Relaxed crystal structures

RaSnO3 (Pm-3m), relaxed in r2SCAN+rVV10:
{"group": "Pm-3m", "cell": {"a": 4.167}, "sites": [["Ra", "1a", 0, 0, 0], ["Sn", "1b", 0.5, 0.5, 0.5], ["O", "3c", 0, 0.5, 0.5]]}

TlTaO3 (Pm-3m), relaxed in r2SCAN+rVV10:
{"group": "Pm-3m", "cell": {"a": 4.033}, "sites": [["Tl", "1a", 0, 0, 0], ["Ta", "1b", 0.5, 0.5, 0.5], ["O", "3c", 0, 0.5, 0.5]]}

RaSnO3 (P63/mmc), relaxed in r2SCAN+rVV10:
{"group": "P6_3/mmc", "cell": {"a": 5.963, "c": 14.651}, "sites": [["Ra", "2b", 0, 0, 0.25], ["Ra", "4f", "1/3", "2/3", 0.0981], ["Sn", "2a", 0, 0, 0], ["Sn", "4f", "1/3", "2/3", 0.847], ["O", "6h", 0.5154, 0.0308, 0.25], ["O", "12k", 0.8356, 0.6712, 0.0805]]}

RaSnO3 (P63/mmc), relaxed in r2SCAN+rVV10:
{"group": "P6_3/mmc", "cell": {"a": 5.975, "c": 10.003}, "sites": [["Ra", "2a", 0, 0, 0], ["Ra", "2c", "1/3", "2/3", 0.25], ["Sn", "4f", "1/3", "2/3", 0.6109], ["O", "6g", 0.5, 0, 0], ["O", "6h", 0.8184, 0.6368, 0.25]]}

RaSnO3 (P63/mmc), relaxed in r2SCAN+rVV10:
{"group": "P6_3/mmc", "cell": {"a": 5.937, "c": 19.51}, "sites": [["Ra", "2a", 0, 0, 0], ["Ra", "4f", "1/3", "2/3", 0.1334], ["Ra", "2d", "1/3", "2/3", 0.75], ["Sn", "4e", 0, 0, 0.1776], ["Sn", "4f", "1/3", "2/3", 0.559], ["O", "6g", 0.5, 0, 0], ["O", "12k", 0.8307, 0.6614, 0.1221], ["O", "6h", 0.1519, 0.3038, 0.25]]}
